Relaxed structures from a DFT study of interstitial H near the interface of amorphous HfO2 on amorphous InGaZnO4

They can include metastable forms and reference structures, such as a clean host or a free molecule. Learned potentials proposed many of the starting structures, and made any amorphous part.

A periodic cell (Ga20HHf40In20O160Zn20, charge +1), relaxed in r2SCAN:
261
Lattice="11 0 0 0 11 0 0 0 26.3517" pbc="T T T"
O 7.837 1.002 0.06
O 6.037 8.362 0.11
In 1.764 9.302 0.21
O 4.521 5.556 0.346
O 5.162 0.059 0.463
Ga 0.922 4.328 0.731
O 3.433 8.171 0.68
In 9.452 2.19 0.849
Zn 5.235 2.005 0.992
O 10.444 5.617 0.975
O 0.283 7.975 1.134
O 7.614 9.742 1.544
Zn 7.018 7.548 1.615
O 7.173 5.438 1.721
In 4.8 9.537 1.805
In 9.703 9.613 1.841
O 0.755 10.3 1.835
In 1.889 1.046 1.872
O 1.922 5.416 1.958
In 3.787 6.448 2.019
Zn 7.243 0.577 2.054
O 0.871 2.908 2.052
O 3.676 2.126 2.214
O 6.633 2.433 2.336
Ga 8.978 5.509 2.272
O 8.833 7.464 2.31
Ga 0.609 6.694 2.409
O 9.253 0.851 2.614
O 9.228 3.654 2.651
O 5.33 7.72 2.78
Zn 6.176 4.209 2.945
O 3.16 10.399 2.85
Zn 2.925 3.713 2.961
O 1.885 7.821 3.252
O 5.818 10.85 3.379
O 4.472 4.912 3.479
Ga 1.504 9.71 3.624
Zn 4.192 0.889 3.731
O 10.467 5.927 3.675
Zn 8.098 2.463 3.834
In 0.082 3.846 3.821
O 10.358 9.345 3.923
H 2.42 7.428 4.013
O 1.2 0.654 4.101
O 7.654 6.042 4.524
In 9.13 7.639 4.516
In 10.156 0.438 4.604
O 1.972 4.042 4.62
In 5.747 7.261 4.76
Ga 6.819 10.424 4.835
O 6.711 3.341 4.993
O 3.507 6.93 4.981
O 7.288 8.698 4.96
O 8.13 0.749 5.207
O 10.181 2.655 5.225
O 3.706 1.724 5.39
O 2.012 9.449 5.471
In 3.591 4.892 5.577
Ga 7.228 4.868 5.871
In 1.985 0.659 6.119
Zn 5.385 2.206 6.06
O 5.952 0.131 6.316
O 5.588 5.698 6.266
Ga 2.984 8.107 6.292
O 9.907 7.559 6.474
O 10.924 10.801 6.503
O 4.778 8.505 6.715
Zn 0.345 8.856 6.809
Ga 10.612 3.099 6.969
Ga 7.708 1.027 7.086
O 0.04 4.817 7.441
O 8.291 4.94 7.376
O 1.8 7.498 7.522
Ga 4.875 10.192 7.481
O 0.98 1.968 7.625
O 3.256 4.556 7.591
Ga 9.717 6.146 7.598
O 6.437 2.305 7.679
O 3.115 10.701 7.699
O 9.162 2.213 7.773
Zn 5.567 6.988 7.751
O 8.432 10.628 8.044
Zn 1.699 5.644 8.152
In 10.363 0.44 8.46
O 7.208 7.297 8.689
O 0.557 9.592 8.845
In 7.769 3.512 8.925
O 5.743 10.46 9.044
Zn 1.996 2.309 9.19
Ga 4.176 4.566 9.283
O 4.499 6.476 9.26
O 10.239 6.713 9.333
In 7.547 9.229 9.264
Ga 2.348 10.018 9.275
Zn 5.475 1.432 9.452
O 3.911 2.705 9.549
O 6.076 4.509 10.011
O 3.632 8.935 10
O 2.392 5.419 10.127
Ga 10.875 8.374 10.08
O 2.131 0.498 10.289
O 7.155 1.991 10.268
O 10.069 0.974 10.425
Ga 3.141 7.172 10.548
O 9.001 4.002 10.58
In 6.32 6.624 10.568
O 9.251 9.076 10.605
Ga 9.616 5.723 10.786
O 1.324 2.786 10.967
O 1.38 7.937 11.065
O 6.465 8.799 11.082
Ga 4.901 9.868 11.114
O 5.043 0.695 11.313
In 8.281 0.676 11.365
Zn 0.629 0.628 11.572
In 3.373 1.86 11.588
O 8.171 6.469 11.624
Zn 6.754 3.365 11.705
Ga 1.695 4.438 11.666
O 10.983 5.237 11.909
O 4.531 6.766 11.879
O 3.49 3.936 12.146
In 9.856 3.245 12.437
In 8.572 8.471 12.561
O 0.253 9.957 12.555
O 4.211 9.428 12.785
O 7.917 2.189 12.884
Ga 4.459 5.248 12.888
Ga 1.043 8.339 12.963
O 8.029 10.519 13.021
O 6.187 4.555 13.143
O 10.758 1.568 13.199
O 2.615 1.015 13.323
O 1.999 6.699 13.431
O 10.375 7.5 13.365
Zn 5.508 8.274 13.487
O 1.159 3.929 13.593
Zn 7.757 5.812 13.729
O 7.205 7.642 13.847
O 9.373 4.612 13.986
Zn 10.271 10.727 13.962
Hf 0.205 5.739 14.132
Zn 3.264 10.331 14.156
Hf 1.411 2.131 14.466
Hf 7.408 0.974 14.618
O 4.25 5.522 14.717
O 1.837 8.863 14.731
O 5.644 2.26 15.045
Hf 2.981 7.141 15.255
O 4.7 8.223 15.316
Hf 5.667 4.238 15.386
O 8.957 10.881 15.383
O 0.657 0.317 15.518
O 8.416 2.358 15.723
O 7.333 5.217 15.697
O 6.082 10.834 15.716
O 2.866 2.621 15.839
O 1.636 5.669 15.816
O 0.071 2.791 15.928
O 10.187 6.02 15.918
O 3.339 10.738 16.058
Hf 9.189 4.263 16.196
Hf 4.518 1.267 16.509
Hf 9.987 1.153 16.575
Hf 1.303 9.736 16.709
Hf 5.84 9.039 16.764
O 7.521 8.056 16.917
O 2.402 7.854 17.128
O 10.807 8.259 17.13
O 5.365 4.251 17.315
Hf 0.604 6.411 17.443
Hf 1.764 3.345 17.479
O 10.889 4.337 17.645
O 10.472 10.602 17.83
O 5.093 7.394 17.89
O 5.847 1.451 18.025
O 8.313 4.604 17.967
Hf 6.758 6.101 18.115
Hf 9.044 8.751 18.132
O 9.332 1.986 18.309
O 3.465 2.261 18.254
O 2.248 10.253 18.349
O 2.122 5.134 18.544
O 5.104 9.905 18.521
O 7.963 10.401 18.567
O 1.021 1.976 18.664
Hf 3.548 8.482 18.991
Hf 5.221 3.201 19.126
O 8.127 7.167 19.175
Hf 9.836 3.79 19.305
O 10.601 6.101 19.322
Hf 9.659 0.432 19.643
Hf 6.308 0.236 19.738
Hf 2.548 0.83 19.667
O 5.846 5.277 19.668
O 1.67 7.751 19.679
O 9.987 8.876 19.979
O 6.839 2.476 20.149
O 4.55 1.249 20.364
Hf 1.406 5.747 20.37
O 0.495 0.158 20.613
O 8.648 4.779 20.555
O 4.274 7.579 20.639
O 2.981 9.902 20.611
O 0.443 4.015 20.727
O 9.665 2.216 20.786
O 4.156 3.814 20.752
O 8.11 0.156 20.931
Hf 9.28 6.702 20.891
Hf 0.804 9.102 21.033
O 2.264 1.974 21.38
O 5.981 9.909 21.443
Hf 4.708 5.693 21.544
Hf 7.556 3.497 21.715
O 0.186 7.003 21.755
O 7.904 7.819 21.838
Hf 0.377 2.231 21.869
O 2.575 5.911 21.982
O 6.549 5.182 22.249
Hf 4.177 9.203 22.228
Hf 4.129 2.304 22.277
Hf 7.892 9.764 22.392
O 2.086 8.66 22.608
O 10.067 9.534 22.575
O 4.012 0.199 22.829
O 6.165 2.376 22.853
O 9.011 5.657 22.875
O 5.089 7.372 23.073
O 4.182 4.257 23.158
O 8.685 2.916 23.302
Hf 1.551 6.926 23.442
O 0.607 0.799 23.453
O 0.388 3.381 23.533
Hf 7.311 6.69 23.535
O 8.509 0.094 24.018
O 7.28 8.715 24.128
O 3.264 2.121 24.279
Hf 9.684 4.425 24.379
Hf 10.395 10.407 24.364
O 6.114 0.255 24.549
O 3.959 9.239 24.522
Hf 7.279 1.971 24.578
O 0.132 6.003 24.642
O 2.983 6.288 24.708
Hf 4.121 0.225 24.845
O 5.965 5.812 24.82
O 0.613 8.621 24.888
Hf 1.179 2.06 24.997
Hf 4.005 4.253 25.108
Hf 4.63 7.374 25.221
O 8.545 6.291 25.289
O 5.577 2.984 25.683
O 8.241 3.561 25.686
Hf 7.258 9.986 25.784
O 10.767 0.829 25.922
Hf 10.187 7.273 25.888
O 9.31 9.238 25.932
O 10.756 3.363 25.964
O 2.277 3.649 26.01
O 2.375 0.367 26.101
Zn 6.832 4.83 26.263

A periodic cell (Ga20HHf40In20O160Zn20, charge +1), relaxed in r2SCAN:
261
Lattice="11 0 0 0 11 0 0 0 26.3517" pbc="T T T"
O 7.858 1.051 0.062
O 6.04 8.417 0.115
In 1.731 9.337 0.177
O 4.391 5.723 0.437
O 5.18 0.104 0.458
Ga 0.894 4.367 0.715
O 3.418 8.274 0.683
In 9.515 2.189 0.857
O 10.411 5.645 0.924
Zn 5.249 2.041 0.951
O 0.216 8.009 1.116
O 7.619 9.784 1.543
Zn 6.985 7.537 1.603
O 7.197 5.461 1.676
In 1.909 1.081 1.849
In 4.834 9.579 1.797
In 9.684 9.582 1.832
O 0.718 10.363 1.778
O 0.796 2.88 1.999
O 1.86 5.406 1.994
Zn 7.256 0.606 2.059
O 3.675 2.192 2.165
Ga 9.001 5.534 2.247
In 3.641 6.622 2.195
O 8.794 7.485 2.336
O 6.601 2.431 2.35
Ga 0.64 6.79 2.46
O 9.237 3.682 2.627
O 9.24 0.896 2.671
Zn 6.172 4.231 2.818
O 5.349 7.767 2.797
O 3.193 10.47 2.817
Zn 2.942 3.804 2.88
O 1.934 7.87 3.188
O 5.84 10.861 3.408
O 4.521 4.893 3.463
Ga 1.475 9.66 3.451
Zn 4.277 1.019 3.656
O 10.467 5.947 3.659
Zn 8.152 2.452 3.798
In 0.1 3.857 3.794
O 10.412 9.309 3.914
O 1.226 0.577 4.107
O 7.69 5.951 4.525
In 9.143 7.598 4.523
In 10.199 0.392 4.626
O 1.997 3.982 4.585
H 3.362 9.735 4.626
In 5.814 7.123 4.736
Ga 6.838 10.352 4.843
O 6.824 3.2 5.045
O 3.688 6.798 4.967
O 7.297 8.622 4.965
O 10.218 2.627 5.205
O 8.195 0.605 5.268
O 2.63 9.57 5.252
O 3.769 1.79 5.363
In 3.657 4.768 5.554
Ga 7.284 4.758 5.871
In 2.066 0.723 6.095
Zn 5.473 2.123 6.066
Ga 3.067 7.966 6.182
O 5.954 0.051 6.322
O 5.658 5.551 6.311
O 9.826 7.513 6.519
O 0.119 10.65 6.492
O 4.8 8.414 6.786
Ga 10.602 3.092 6.954
Zn 0.242 8.749 6.973
Ga 7.744 0.927 7.108
O 1.756 7.499 7.321
O 0.032 4.806 7.446
O 8.323 4.84 7.397
Ga 4.879 10.11 7.5
O 0.987 1.95 7.59
O 3.246 4.554 7.581
O 6.475 2.197 7.721
Ga 9.672 6.105 7.652
Zn 5.638 6.89 7.743
O 3.132 10.703 7.697
O 9.201 2.134 7.765
O 8.513 10.535 8.047
Zn 1.697 5.641 8.104
In 10.429 0.399 8.439
O 7.276 7.214 8.703
In 7.791 3.435 8.946
O 0.57 9.525 8.895
O 5.783 10.402 9.044
Zn 2 2.304 9.165
Ga 4.182 4.54 9.268
O 4.532 6.438 9.264
In 7.574 9.162 9.27
Ga 2.367 10.007 9.264
Zn 5.494 1.387 9.443
O 10.264 6.702 9.357
O 3.918 2.68 9.521
O 6.094 4.453 10.014
O 3.637 8.905 9.98
O 2.38 5.426 10.091
Ga 10.884 8.355 10.174
O 2.117 0.487 10.263
O 7.174 1.933 10.298
O 10.095 0.923 10.404
O 9.049 3.963 10.565
In 6.337 6.565 10.578
Ga 3.164 7.146 10.557
O 9.248 9.046 10.652
Ga 9.629 5.692 10.793
O 1.328 2.78 10.936
O 1.41 7.91 11.106
O 6.467 8.74 11.075
Ga 4.919 9.83 11.099
O 5.019 0.662 11.277
In 8.329 0.625 11.377
Zn 0.641 0.602 11.573
In 3.366 1.846 11.562
Ga 1.696 4.429 11.636
O 8.183 6.421 11.642
Zn 6.735 3.3 11.72
O 0 5.228 11.916
O 4.538 6.739 11.887
O 3.492 3.931 12.101
In 9.863 3.221 12.441
In 8.571 8.435 12.6
O 0.259 9.928 12.552
O 4.219 9.407 12.772
O 7.936 2.155 12.888
Ga 4.453 5.218 12.896
Ga 1.061 8.319 12.992
O 8.014 10.485 13.032
O 6.175 4.512 13.138
O 10.777 1.544 13.187
O 2.628 1 13.307
O 10.389 7.478 13.376
O 2.013 6.675 13.456
Zn 5.499 8.236 13.48
O 1.181 3.906 13.58
Zn 7.756 5.764 13.711
O 7.191 7.593 13.853
O 9.391 4.585 13.983
Zn 10.302 10.708 13.973
Hf 0.221 5.709 14.136
Zn 3.284 10.316 14.151
Hf 1.434 2.117 14.463
Hf 7.422 0.954 14.625
O 4.253 5.501 14.721
O 1.849 8.85 14.736
O 5.653 2.246 15.058
Hf 2.986 7.119 15.275
O 4.7 8.207 15.315
Hf 5.668 4.222 15.4
O 8.979 10.873 15.381
O 0.672 0.309 15.511
O 8.43 2.345 15.721
O 7.344 5.184 15.667
O 6.091 10.822 15.722
O 2.883 2.614 15.834
O 1.642 5.637 15.835
O 0.092 2.791 15.92
O 10.19 6.007 15.912
O 3.35 10.725 16.051
Hf 9.184 4.256 16.197
Hf 4.523 1.256 16.516
Hf 10.004 1.156 16.574
Hf 1.303 9.728 16.713
Hf 5.833 9.031 16.766
O 7.512 8.046 16.921
O 2.393 7.847 17.134
O 10.799 8.256 17.125
O 5.378 4.275 17.332
Hf 0.59 6.406 17.445
Hf 1.763 3.353 17.469
O 10.879 4.332 17.65
O 10.477 10.6 17.824
O 5.08 7.398 17.903
O 5.848 1.465 18.029
O 8.302 4.617 17.964
Hf 6.742 6.105 18.145
Hf 9.036 8.753 18.131
O 9.33 1.989 18.296
O 3.466 2.276 18.253
O 2.251 10.258 18.344
O 5.099 9.916 18.515
O 1.025 1.971 18.64
O 2.11 5.139 18.551
O 7.958 10.404 18.556
Hf 3.542 8.493 19.002
Hf 5.208 3.211 19.141
O 8.112 7.183 19.191
Hf 9.819 3.794 19.306
O 10.586 6.118 19.318
Hf 9.656 0.431 19.634
Hf 6.301 0.248 19.735
Hf 2.552 0.842 19.666
O 5.841 5.287 19.698
O 1.663 7.767 19.682
O 9.976 8.904 19.975
O 6.837 2.502 20.149
O 4.551 1.273 20.363
Hf 1.385 5.76 20.368
O 0.498 0.17 20.605
O 8.64 4.794 20.559
O 2.985 9.921 20.608
O 0.428 4.026 20.718
O 4.264 7.596 20.653
O 9.676 2.211 20.761
O 4.154 3.833 20.779
O 8.098 0.172 20.917
Hf 9.259 6.718 20.905
Hf 0.796 9.12 21.025
O 2.264 1.992 21.37
O 5.971 9.926 21.438
Hf 4.676 5.719 21.576
Hf 7.518 3.541 21.716
O 0.166 7.025 21.749
O 7.883 7.839 21.849
Hf 0.374 2.233 21.854
O 2.551 5.93 21.982
Hf 4.171 9.222 22.24
Hf 4.114 2.337 22.302
O 6.516 5.211 22.282
Hf 7.881 9.788 22.386
O 2.075 8.688 22.599
O 10.051 9.561 22.565
O 4.017 0.223 22.828
O 6.149 2.414 22.863
O 8.969 5.689 22.881
O 5.081 7.398 23.094
O 4.154 4.293 23.201
O 8.688 2.925 23.254
O 0.606 0.82 23.444
Hf 1.53 6.959 23.437
O 0.389 3.402 23.508
Hf 7.25 6.734 23.55
O 8.501 0.135 24.008
O 7.256 8.766 24.122
O 3.249 2.128 24.279
Hf 9.692 4.429 24.333
Hf 10.384 10.436 24.352
O 3.932 9.272 24.525
O 6.111 0.305 24.553
Hf 7.294 2.001 24.564
O 0.099 6.027 24.612
O 2.952 6.34 24.703
Hf 4.114 0.252 24.845
O 5.891 5.844 24.875
O 0.593 8.642 24.867
Hf 1.192 2.092 24.983
Hf 4.014 4.358 25.165
O 8.481 6.348 25.291
Hf 4.576 7.422 25.305
O 8.259 3.59 25.631
O 5.582 3.068 25.692
Hf 7.258 10.032 25.78
O 10.771 0.852 25.901
O 10.758 3.389 25.93
Hf 10.155 7.286 25.863
O 9.293 9.27 25.911
O 2.277 3.693 26.015
O 2.372 0.403 26.099
Zn 6.909 4.879 26.21

A periodic cell (Ga20HHf40In20O160Zn20, charge +1), relaxed in r2SCAN:
261
Lattice="11 0 0 0 11 0 0 0 26.3517" pbc="T T T"
O 7.853 1.128 0.115
O 6.056 8.404 0.106
In 1.724 9.326 0.196
O 5.156 0.096 0.475
O 4.353 5.747 0.457
Ga 0.853 4.322 0.684
O 3.435 8.303 0.712
Zn 5.197 2.026 0.906
In 9.609 2.106 0.918
O 10.383 5.608 0.923
O 0.184 7.988 1.107
Zn 6.978 7.453 1.563
O 7.569 9.816 1.554
O 7.185 5.392 1.676
In 4.954 9.546 1.798
In 9.671 9.569 1.839
O 0.797 10.272 1.874
In 1.883 1.032 1.991
O 0.681 2.809 1.958
O 1.83 5.323 1.964
Zn 7.298 0.654 2.093
O 3.614 2.162 2.148
In 3.61 6.622 2.236
Ga 8.979 5.485 2.251
O 8.771 7.461 2.316
Ga 0.588 6.704 2.397
O 9.291 0.768 2.639
O 6.354 2.338 2.557
O 9.148 3.604 2.652
O 5.378 7.723 2.787
Zn 2.93 3.808 2.854
Zn 6.237 4.259 2.945
O 3.205 10.247 2.925
O 1.899 7.725 3.155
O 5.768 10.843 3.45
O 4.501 4.844 3.473
Zn 4.795 1.576 3.639
O 10.417 5.885 3.627
Ga 1.435 9.477 3.592
In 0.098 3.828 3.775
H 3.654 10.469 3.751
O 10.394 9.271 3.917
Zn 8.221 2.502 4.045
O 1.23 0.658 4.092
O 7.651 5.976 4.522
In 9.126 7.585 4.516
In 10.202 0.369 4.609
O 1.981 3.979 4.563
In 5.795 7.209 4.773
O 3.679 6.819 4.918
Ga 6.823 10.391 4.859
O 7.317 8.67 4.975
O 6.764 3.289 5.092
O 8.171 0.693 5.223
O 10.143 2.654 5.185
O 3.826 1.831 5.315
O 2.094 9.451 5.393
In 3.641 4.796 5.54
Ga 7.257 4.843 5.929
In 2.079 0.66 6.039
Ga 2.998 8.01 6.098
Zn 5.39 2.197 6.238
O 5.633 5.635 6.328
O 5.995 0.1 6.362
O 9.925 7.519 6.46
O 10.989 10.742 6.483
O 4.762 8.478 6.686
Zn 0.393 8.801 6.798
Ga 10.635 3.069 6.939
Ga 7.744 0.968 7.107
O 0.084 4.781 7.408
O 8.351 4.901 7.409
O 1.826 7.436 7.371
Ga 4.891 10.132 7.488
O 1.029 1.946 7.552
O 3.291 4.494 7.566
Ga 9.773 6.111 7.593
Zn 5.553 6.985 7.744
O 3.156 10.746 7.671
O 6.495 2.248 7.759
O 9.206 2.166 7.76
Zn 1.753 5.617 8.093
O 8.482 10.577 8.054
In 10.419 0.394 8.43
O 7.203 7.278 8.685
O 0.604 9.534 8.822
In 7.826 3.474 8.958
Zn 2.023 2.288 9.143
O 5.761 10.415 9.054
Ga 2.385 10.011 9.231
Ga 4.207 4.534 9.265
O 4.514 6.439 9.259
O 10.273 6.692 9.325
In 7.575 9.194 9.277
Zn 5.515 1.391 9.479
O 3.942 2.675 9.533
O 6.108 4.472 10.014
O 3.648 8.91 9.966
O 2.397 5.402 10.09
Ga 10.909 8.35 10.086
O 2.146 0.481 10.252
O 7.196 1.957 10.303
O 10.116 0.925 10.391
Ga 3.156 7.146 10.537
O 9.074 3.971 10.576
In 6.337 6.589 10.561
O 9.282 9.043 10.613
Ga 9.648 5.706 10.779
O 1.35 2.768 10.926
O 1.407 7.911 11.074
O 6.484 8.768 11.092
Ga 4.916 9.839 11.1
O 5.044 0.669 11.313
In 8.353 0.651 11.377
Zn 0.661 0.605 11.56
In 3.377 1.847 11.564
Ga 1.703 4.421 11.628
O 8.192 6.434 11.614
Zn 6.745 3.316 11.726
O 0.015 5.24 11.91
O 4.542 6.745 11.872
O 3.492 3.927 12.126
In 9.876 3.238 12.456
In 8.584 8.439 12.563
O 0.285 9.945 12.556
O 4.211 9.402 12.768
O 7.941 2.166 12.896
Ga 4.458 5.23 12.888
Ga 1.063 8.324 12.967
O 8.075 10.495 13.027
O 6.182 4.526 13.142
O 10.776 1.546 13.181
O 2.631 1.004 13.308
O 2.017 6.687 13.447
O 10.394 7.487 13.368
Zn 5.507 8.245 13.472
O 1.163 3.905 13.578
Zn 7.758 5.782 13.712
O 7.205 7.611 13.835
O 9.387 4.606 13.983
Zn 10.28 10.71 13.955
Hf 0.226 5.723 14.131
Zn 3.278 10.317 14.146
Hf 1.431 2.114 14.46
Hf 7.427 0.967 14.625
O 4.256 5.512 14.716
O 1.849 8.852 14.738
O 5.657 2.255 15.06
Hf 2.989 7.131 15.268
O 4.709 8.213 15.312
Hf 5.668 4.232 15.397
O 8.975 10.88 15.389
O 0.672 0.313 15.512
O 8.433 2.356 15.717
O 7.342 5.197 15.675
O 6.093 10.83 15.722
O 2.881 2.615 15.834
O 1.646 5.649 15.829
O 0.093 2.796 15.921
O 10.195 6.014 15.912
O 3.353 10.729 16.05
Hf 9.186 4.266 16.197
Hf 4.524 1.26 16.513
Hf 10.006 1.159 16.572
Hf 1.305 9.731 16.707
Hf 5.837 9.038 16.763
O 7.515 8.051 16.918
O 2.4 7.851 17.135
O 10.803 8.259 17.13
O 5.376 4.278 17.332
Hf 0.595 6.409 17.443
Hf 1.761 3.351 17.468
O 10.881 4.335 17.65
O 10.473 10.601 17.825
O 5.084 7.401 17.902
O 5.845 1.468 18.033
O 8.304 4.619 17.967
Hf 6.738 6.103 18.141
Hf 9.035 8.754 18.129
O 9.325 1.991 18.289
O 3.464 2.276 18.255
O 2.25 10.259 18.344
O 5.097 9.917 18.516
O 1.024 1.97 18.642
O 2.109 5.138 18.554
O 7.955 10.402 18.561
Hf 3.543 8.493 18.997
Hf 5.203 3.213 19.142
O 8.106 7.184 19.191
Hf 9.82 3.795 19.304
O 10.584 6.117 19.321
Hf 9.652 0.434 19.63
Hf 6.298 0.247 19.736
Hf 2.549 0.84 19.666
O 5.838 5.285 19.699
O 1.661 7.765 19.681
O 9.97 8.892 19.981
O 6.831 2.509 20.156
O 4.549 1.272 20.369
Hf 1.379 5.756 20.369
O 0.494 0.162 20.606
O 8.643 4.797 20.565
O 2.98 9.918 20.609
O 9.69 2.206 20.739
O 0.427 4.024 20.729
O 4.258 7.592 20.652
O 4.152 3.829 20.788
O 8.095 0.177 20.921
Hf 9.248 6.727 20.903
Hf 0.798 9.115 21.016
O 2.26 1.98 21.381
O 5.966 9.924 21.435
Hf 4.665 5.719 21.579
Hf 7.509 3.556 21.714
O 0.154 7.024 21.753
Hf 0.369 2.227 21.86
O 7.872 7.841 21.861
O 2.541 5.934 21.987
Hf 4.166 9.219 22.241
Hf 4.11 2.329 22.311
O 6.499 5.218 22.291
Hf 7.874 9.788 22.388
O 2.062 8.688 22.602
O 10.026 9.56 22.575
O 4.027 0.215 22.837
O 6.152 2.431 22.882
O 8.94 5.686 22.896
O 5.068 7.404 23.097
O 8.728 2.88 23.193
O 4.133 4.284 23.211
Hf 1.511 6.96 23.437
O 0.595 0.805 23.458
O 0.413 3.386 23.514
Hf 7.221 6.748 23.567
O 8.49 0.147 24.047
O 7.233 8.797 24.123
O 3.24 2.104 24.289
Hf 9.699 4.402 24.286
Hf 10.38 10.418 24.362
Hf 7.325 2.007 24.543
O 3.913 9.266 24.531
O 6.099 0.34 24.595
O 0.075 6.019 24.612
O 2.928 6.343 24.71
Hf 4.099 0.238 24.86
O 5.847 5.852 24.884
O 0.578 8.637 24.873
Hf 1.2 2.049 25.002
Hf 3.983 4.378 25.17
O 8.425 6.429 25.313
Hf 4.546 7.428 25.331
O 8.206 3.657 25.506
O 5.557 3.11 25.732
Hf 7.255 10.052 25.79
O 10.8 0.784 25.937
O 10.709 3.337 25.909
Hf 10.126 7.283 25.856
O 9.28 9.287 25.938
O 2.247 3.683 25.996
O 2.38 0.392 26.143
Zn 6.85 4.85 26.203
